Relaxed structures: P21/m MoTe2(001) on I4/mmm HfH2(101)

5 cells of MoTe2(001) on 12 of HfH2(101), with [1-20] along [11-1]; the film is strained by +4.2% and −0.9% in the plane and −2.6% along its normal. The learned potential PET-MAD placed the film on the substrate, for up to three pairs of terminations. DFT then relaxed up to 6 Å on each side of the interface, with the rest of the substrate held and the rest of the film rigid, and the same atoms of each slab alone.

The interface (96 H, 48 Hf, 20 Mo and 40 Te atoms), relaxed in r2SCAN+rVV10:
204
Lattice="9.7646 0 0 4.0588 11.7026 0 0 0 35.84" pbc="T T F"
H 0.99 1.416 6.698
H 4.244 1.416 6.698
H 7.499 1.416 6.698
H 2.818 4.341 6.698
H 6.073 4.341 6.698
H 9.328 4.341 6.698
H 4.646 7.267 6.698
H 7.901 7.267 6.698
H 11.156 7.267 6.698
H 6.475 10.193 6.698
H 9.73 10.193 6.698
H 12.985 10.193 6.698
Hf 2.644 2.41 7.509
Hf 5.899 2.41 7.509
Hf 9.154 2.41 7.509
Hf 4.473 5.336 7.509
Hf 7.728 5.336 7.509
Hf 10.983 5.336 7.509
Hf 3.046 8.262 7.509
Hf 6.301 8.262 7.509
Hf 9.556 8.262 7.509
Hf 4.875 11.187 7.509
Hf 8.13 11.187 7.509
Hf 11.384 11.187 7.509
H 2.425 0.511 8.195
H 5.68 0.511 8.195
H 8.935 0.511 8.195
H 4.253 3.437 8.195
H 7.508 3.437 8.195
H 10.763 3.437 8.195
H 2.827 6.362 8.195
H 6.082 6.362 8.195
H 9.336 6.362 8.195
H 4.655 9.288 8.195
H 7.91 9.288 8.195
H 11.165 9.288 8.195
H 2.413 2.556 9.526
H 5.668 2.556 9.526
H 8.923 2.556 9.526
H 4.242 5.482 9.526
H 7.497 5.482 9.526
H 10.751 5.482 9.526
H 6.07 8.407 9.526
H 9.325 8.407 9.526
H 12.58 8.407 9.526
H 4.644 11.333 9.526
H 7.899 11.333 9.526
H 11.153 11.333 9.526
Hf 2.211 0.648 10.262
Hf 5.465 0.648 10.262
Hf 8.72 0.648 10.262
Hf 4.039 3.574 10.262
Hf 7.294 3.574 10.262
Hf 10.549 3.574 10.262
Hf 2.613 6.5 10.262
Hf 5.868 6.5 10.262
Hf 9.122 6.5 10.262
Hf 4.441 9.425 10.262
Hf 7.696 9.425 10.262
Hf 10.951 9.425 10.262
H 0.588 1.664 10.931
H 3.843 1.664 10.931
H 7.098 1.664 10.931
H 2.416 4.59 10.931
H 5.671 4.59 10.931
H 8.926 4.59 10.931
H 4.245 7.516 10.931
H 7.5 7.516 10.931
H 10.754 7.516 10.931
H 6.073 10.441 10.931
H 9.328 10.441 10.931
H 12.583 10.441 10.931
H 1.97 0.791 12.286
H 5.23 0.784 12.291
H 8.505 0.802 12.288
H 3.812 3.722 12.287
H 7.072 3.705 12.283
H 10.325 3.719 12.292
H 2.367 6.647 12.289
H 5.635 6.644 12.289
H 8.864 6.637 12.288
H 4.194 9.573 12.279
H 7.448 9.573 12.294
H 10.706 9.576 12.28
Hf 3.583 1.818 12.947
Hf 3.997 7.673 12.947
Hf 10.461 7.676 12.933
Hf 6.859 1.799 12.963
Hf 10.121 1.819 12.982
Hf 2.183 4.74 12.967
Hf 5.433 4.738 12.95
Hf 8.683 4.737 12.956
Hf 7.239 7.673 12.976
Hf 5.803 10.602 12.967
Hf 9.07 10.586 12.979
Hf 12.318 10.607 12.955
H 5.245 2.808 13.608
H 12.122 8.665 13.595
H 7.452 11.605 13.633
H 1.999 2.837 13.697
H 8.502 2.827 13.668
H 3.825 5.749 13.673
H 7.066 5.752 13.685
H 10.331 5.759 13.657
H 5.612 8.691 13.663
H 8.85 8.681 13.709
H 4.184 11.614 13.7
H 10.696 11.595 13.697
H 6.748 1.841 15.004
H 3.463 1.913 15.003
H 10.024 1.962 15.035
H 5.344 4.801 15.002
H 8.57 4.843 15.012
H 2.119 4.854 15.01
H 3.834 7.744 14.99
H 7.033 7.778 15.047
H 10.272 7.763 14.994
H 5.592 10.738 15.033
H 8.878 10.655 15.04
H 12.157 10.697 15.002
Hf 5.141 2.86 15.642
Hf 11.923 8.747 15.589
Hf 3.19 0.027 15.672
Hf 8.378 2.92 15.664
Hf 3.802 5.825 15.744
Hf 6.931 5.854 15.702
Hf 10.252 5.864 15.66
Hf 5.351 8.839 15.692
Hf 9.681 0.094 15.751
Hf 1.939 3.011 15.798
Hf 8.609 8.765 15.796
Hf 10.535 11.601 15.769
H 11.921 6.807 15.914
H 6.749 3.889 16.236
H 3.722 9.816 16.184
H 4.877 0.936 16.284
H 1.613 1.062 16.346
H 10.077 3.943 16.302
H 8.592 6.832 16.345
H 5.374 6.925 16.331
H 10.34 9.688 16.336
H 8.065 1.018 16.392
H 3.643 3.928 16.394
H 7.021 9.809 16.367
Te 11.267 7.458 18.24
Te 5.592 2.489 18.422
Te 8.456 4.692 18.365
Te 3.062 0.164 18.516
Te 4.562 9.382 18.638
Te 2.134 3.634 18.852
Te 4.737 5.933 18.864
Te 9.293 1.181 18.993
Te 7.865 8.39 18.956
Te 10.567 10.851 18.953
Mo 10.386 5.681 20.105
Mo 7.371 3.005 20.27
Mo 7.136 5.919 20.306
Mo 3.151 7.744 20.329
Mo 4.804 0.879 20.392
Mo 1.904 1.446 20.532
Mo 4.494 3.677 20.512
Mo 10.268 8.54 20.452
Mo 6.321 10.313 20.451
Mo 12.874 10.593 20.538
Te 9.831 3.332 21.656
Te 5.615 7.873 21.732
Te 2.785 5.518 21.844
Te 7.19 0.825 21.911
Te 8.57 10.24 21.955
Te 9.04 6.762 22.131
Te 6.345 4.38 22.35
Te 4.906 11.469 22.416
Te 3.588 2.103 22.504
Te 11.919 9.02 22.501
Te 5.456 0.051 25.271
Te 8.221 2.392 25.271
Te 10.985 4.732 25.271
Te 3.985 7.073 25.271
Te 6.75 9.413 25.271
Te 1.988 1.193 25.888
Te 4.753 3.534 25.888
Te 7.518 5.874 25.888
Te 10.282 8.215 25.888
Te 13.047 10.555 25.888
Mo 6.431 1.702 27.192
Mo 9.196 4.043 27.192
Mo 11.96 6.383 27.192
Mo 4.961 8.724 27.192
Mo 7.725 11.064 27.192
Mo 9.369 1.201 27.39
Mo 2.369 3.542 27.39
Mo 5.134 5.883 27.39
Mo 7.899 8.223 27.39
Mo 10.663 10.563 27.39
Te 4.052 1.704 28.734
Te 6.817 4.044 28.734
Te 9.582 6.385 28.734
Te 12.346 8.725 28.734
Te 5.346 11.066 28.734
Te 7.582 0.519 29.317
Te 10.347 2.859 29.317
Te 3.347 5.2 29.317
Te 6.112 7.54 29.317
Te 8.876 9.881 29.317

The strained slab of P21/m MoTe2(001) alone (20 Mo and 40 Te atoms), relaxed in r2SCAN+rVV10:
60
Lattice="9.7646 0 0 4.0588 11.7026 0 0 0 24" pbc="T T F"
Te 6.048 2.199 6.535
Te 8.811 4.54 6.536
Te 11.575 6.882 6.537
Te 4.58 9.222 6.541
Te 7.345 11.563 6.538
Te 9.519 1.044 7.128
Te 2.517 3.387 7.121
Te 5.28 5.726 7.122
Te 8.048 8.07 7.128
Te 10.813 10.409 7.126
Mo 5.065 0.555 8.456
Mo 7.823 2.891 8.454
Mo 10.588 5.232 8.453
Mo 3.589 7.571 8.455
Mo 6.361 9.919 8.458
Mo 2.164 1.065 8.679
Mo 4.92 3.398 8.677
Mo 7.686 5.74 8.675
Mo 10.454 8.085 8.678
Mo 13.222 10.425 8.68
Te 7.467 0.568 9.969
Te 10.229 2.91 9.964
Te 3.23 5.248 9.965
Te 5.994 7.589 9.963
Te 8.762 9.931 9.97
Te 3.938 1.749 10.598
Te 6.7 4.089 10.593
Te 9.466 6.429 10.593
Te 12.235 8.768 10.596
Te 5.234 11.112 10.597
Te 8.948 1.594 13.396
Te 1.948 3.935 13.396
Te 4.713 6.276 13.396
Te 7.478 8.616 13.396
Te 10.242 10.957 13.396
Te 2.716 0.396 14.013
Te 5.48 2.736 14.013
Te 8.245 5.077 14.013
Te 11.009 7.418 14.013
Te 4.01 9.758 14.013
Mo 7.159 0.905 15.317
Mo 9.923 3.245 15.317
Mo 2.923 5.586 15.317
Mo 5.688 7.926 15.317
Mo 8.453 10.267 15.317
Mo 0.332 0.404 15.515
Mo 3.097 2.744 15.515
Mo 5.861 5.085 15.515
Mo 8.626 7.426 15.515
Mo 11.391 9.766 15.515
Te 4.78 0.907 16.859
Te 7.544 3.247 16.859
Te 10.309 5.588 16.859
Te 3.309 7.928 16.859
Te 6.074 10.268 16.859
Te 1.31 2.062 17.442
Te 4.074 4.402 17.442
Te 6.839 6.743 17.442
Te 9.604 9.084 17.442
Te 12.368 11.424 17.442

The interface (96 H, 48 Hf, 20 Mo and 40 Te atoms), relaxed in r2SCAN+rVV10:
204
Lattice="9.7646 0 0 4.0588 11.7026 0 0 0 35.84" pbc="T T F"
H 0.99 1.416 6.696
H 4.244 1.416 6.696
H 7.499 1.416 6.696
H 2.818 4.341 6.696
H 6.073 4.341 6.696
H 9.328 4.341 6.696
H 4.646 7.267 6.696
H 7.901 7.267 6.696
H 11.156 7.267 6.696
H 6.475 10.193 6.696
H 9.73 10.193 6.696
H 12.985 10.193 6.696
Hf 2.644 2.41 7.507
Hf 5.899 2.41 7.507
Hf 9.154 2.41 7.507
Hf 4.473 5.336 7.507
Hf 7.728 5.336 7.507
Hf 10.983 5.336 7.507
Hf 3.046 8.262 7.507
Hf 6.301 8.262 7.507
Hf 9.556 8.262 7.507
Hf 4.875 11.187 7.507
Hf 8.13 11.187 7.507
Hf 11.384 11.187 7.507
H 2.425 0.511 8.193
H 5.68 0.511 8.193
H 8.935 0.511 8.193
H 4.253 3.437 8.193
H 7.508 3.437 8.193
H 10.763 3.437 8.193
H 2.827 6.362 8.193
H 6.082 6.362 8.193
H 9.336 6.362 8.193
H 4.655 9.288 8.193
H 7.91 9.288 8.193
H 11.165 9.288 8.193
H 2.413 2.556 9.524
H 5.668 2.556 9.524
H 8.923 2.556 9.524
H 4.242 5.482 9.524
H 7.497 5.482 9.524
H 10.751 5.482 9.524
H 6.07 8.407 9.524
H 9.325 8.407 9.524
H 12.58 8.407 9.524
H 4.644 11.333 9.524
H 7.899 11.333 9.524
H 11.153 11.333 9.524
Hf 2.211 0.648 10.26
Hf 5.465 0.648 10.26
Hf 8.72 0.648 10.26
Hf 4.039 3.574 10.26
Hf 7.294 3.574 10.26
Hf 10.549 3.574 10.26
Hf 2.613 6.5 10.26
Hf 5.868 6.5 10.26
Hf 9.122 6.5 10.26
Hf 4.441 9.425 10.26
Hf 7.696 9.425 10.26
Hf 10.951 9.425 10.26
H 0.588 1.664 10.929
H 3.843 1.664 10.929
H 7.098 1.664 10.929
H 2.416 4.59 10.929
H 5.671 4.59 10.929
H 8.926 4.59 10.929
H 4.245 7.516 10.929
H 7.5 7.516 10.929
H 10.754 7.516 10.929
H 6.073 10.441 10.929
H 9.328 10.441 10.929
H 12.583 10.441 10.929
H 1.96 0.78 12.288
H 5.228 0.793 12.288
H 8.497 0.79 12.287
H 3.804 3.721 12.277
H 7.056 3.72 12.276
H 10.31 3.719 12.292
H 2.386 6.634 12.289
H 8.89 6.641 12.284
H 5.661 6.652 12.288
H 4.229 9.554 12.282
H 7.481 9.567 12.291
H 10.732 9.572 12.285
Hf 3.558 1.82 12.931
Hf 6.86 1.819 12.944
Hf 10.504 7.668 12.945
Hf 12.354 10.587 12.948
Hf 10.102 1.817 12.974
Hf 2.169 4.732 12.977
Hf 8.666 4.748 12.966
Hf 5.416 4.754 12.953
Hf 4.017 7.647 12.964
Hf 7.277 7.668 12.984
Hf 5.841 10.584 12.96
Hf 9.103 10.589 12.968
H 5.222 2.81 13.588
H 10.317 5.751 13.629
H 12.169 8.656 13.605
H 1.95 2.825 13.706
H 8.476 2.836 13.659
H 3.797 5.74 13.696
H 7.05 5.759 13.7
H 5.661 8.673 13.674
H 8.923 8.685 13.695
H 4.225 11.599 13.686
H 7.489 11.606 13.662
H 10.748 11.596 13.671
H 3.38 1.902 14.992
H 6.708 1.886 14.986
H 9.906 1.919 15.044
H 1.988 4.798 15.037
H 5.268 4.84 14.998
H 8.467 4.882 15.03
H 3.919 7.683 15.004
H 7.192 7.802 15.036
H 10.398 7.758 15
H 12.279 10.647 15
H 5.739 10.684 15.015
H 9.05 10.7 15.011
Hf 5.033 2.889 15.581
Hf 12.079 8.703 15.64
Hf 3.363 0.005 15.671
Hf 8.226 2.982 15.688
Hf 10.125 5.873 15.669
Hf 5.55 8.758 15.674
Hf 4.102 11.699 15.704
Hf 10.737 11.671 15.743
Hf 1.716 2.909 15.792
Hf 3.646 5.738 15.771
Hf 6.854 5.934 15.758
Hf 8.877 8.856 15.796
H 5.033 0.951 15.905
H 6.595 3.953 16.181
H 3.92 9.733 16.236
H 1.703 0.979 16.344
H 8.25 1.069 16.327
H 3.45 3.826 16.332
H 11.813 6.781 16.281
H 8.55 6.908 16.345
H 7.251 9.782 16.304
H 9.896 3.953 16.363
H 5.236 6.853 16.398
H 10.581 9.772 16.389
Te 4.39 1.601 18.232
Te 12.539 8.331 18.417
Te 5.638 10.54 18.357
Te 10.006 6.009 18.511
Te 7.446 3.525 18.629
Te 9.082 9.477 18.849
Te 7.624 0.073 18.856
Te 0.985 2.532 18.948
Te 3.686 4.99 18.943
Te 6.479 7.019 18.994
Mo 7.568 11.528 20.1
Mo 0.257 0.06 20.299
Mo 6.039 1.883 20.321
Mo 4.556 8.848 20.264
Mo 3.389 2.676 20.446
Mo 9.203 4.456 20.443
Mo 11.749 6.723 20.386
Mo 5.98 4.72 20.526
Mo 8.865 7.3 20.528
Mo 11.447 9.524 20.509
Te 7.015 9.18 21.646
Te 8.501 2.015 21.723
Te 9.732 11.363 21.837
Te 1.688 4.378 21.942
Te 4.369 6.666 21.9
Te 2.161 0.902 22.126
Te 13.299 10.221 22.346
Te 7.786 5.614 22.4
Te 5.041 3.155 22.497
Te 10.542 7.948 22.503
Te 6.895 1.179 25.265
Te 9.66 3.519 25.265
Te 2.66 5.859 25.265
Te 5.425 8.2 25.265
Te 8.19 10.541 25.265
Te 3.434 2.326 25.882
Te 6.198 4.667 25.882
Te 8.963 7.007 25.882
Te 11.728 9.348 25.882
Te 4.728 11.688 25.882
Mo 5.113 0.494 27.187
Mo 7.878 2.835 27.187
Mo 10.642 5.175 27.187
Mo 3.642 7.516 27.187
Mo 6.407 9.856 27.187
Mo 1.052 2.334 27.385
Mo 3.816 4.674 27.385
Mo 6.581 7.015 27.385
Mo 9.346 9.355 27.385
Mo 12.11 11.696 27.385
Te 2.732 0.498 28.728
Te 5.497 2.839 28.728
Te 8.262 5.179 28.728
Te 11.026 7.52 28.728
Te 4.026 9.86 28.728
Te 9.024 1.651 29.313
Te 2.024 3.992 29.313
Te 4.789 6.332 29.313
Te 7.554 8.673 29.313
Te 10.318 11.013 29.313

The strained slab of P21/m MoTe2(001) alone (20 Mo and 40 Te atoms), relaxed in r2SCAN+rVV10:
60
Lattice="9.7646 0 0 4.0588 11.7026 0 0 0 24" pbc="T T F"
Te 4.345 1.42 6.535
Te 7.11 3.761 6.531
Te 9.871 6.1 6.53
Te 12.636 8.442 6.531
Te 5.633 10.783 6.529
Te 7.81 0.273 7.119
Te 10.574 2.613 7.117
Te 3.575 4.95 7.12
Te 6.338 7.293 7.112
Te 9.101 9.633 7.114
Mo 11.644 6.795 8.45
Mo 4.648 9.137 8.449
Mo 7.41 11.475 8.45
Mo 6.123 2.121 8.453
Mo 8.885 4.458 8.451
Mo 0.451 0.287 8.667
Mo 3.218 2.627 8.668
Mo 5.986 4.971 8.667
Mo 8.742 7.304 8.666
Mo 11.508 9.646 8.665
Te 8.525 2.131 9.965
Te 11.288 4.47 9.963
Te 4.287 6.813 9.958
Te 7.053 9.15 9.961
Te 9.816 11.492 9.956
Te 2.225 0.979 10.587
Te 4.988 3.325 10.586
Te 7.753 5.663 10.589
Te 10.515 8.004 10.585
Te 13.281 10.343 10.585
Te 6.96 1.148 13.389
Te 9.725 3.488 13.389
Te 2.725 5.829 13.389
Te 5.49 8.169 13.389
Te 8.254 10.51 13.389
Te 3.499 2.295 14.007
Te 6.263 4.636 14.007
Te 9.028 6.976 14.007
Te 11.793 9.317 14.007
Te 4.793 11.658 14.007
Mo 5.178 0.463 15.312
Mo 7.943 2.804 15.312
Mo 10.707 5.144 15.312
Mo 3.707 7.485 15.312
Mo 6.472 9.825 15.312
Mo 1.116 2.303 15.51
Mo 3.881 4.643 15.51
Mo 6.646 6.984 15.51
Mo 9.41 9.324 15.51
Mo 12.175 11.665 15.51
Te 2.797 0.467 16.853
Te 5.562 2.808 16.853
Te 8.326 5.148 16.853
Te 11.091 7.489 16.853
Te 4.091 9.829 16.853
Te 9.089 1.621 17.438
Te 2.089 3.961 17.438
Te 4.854 6.302 17.438
Te 7.619 8.642 17.438
Te 10.383 10.983 17.438
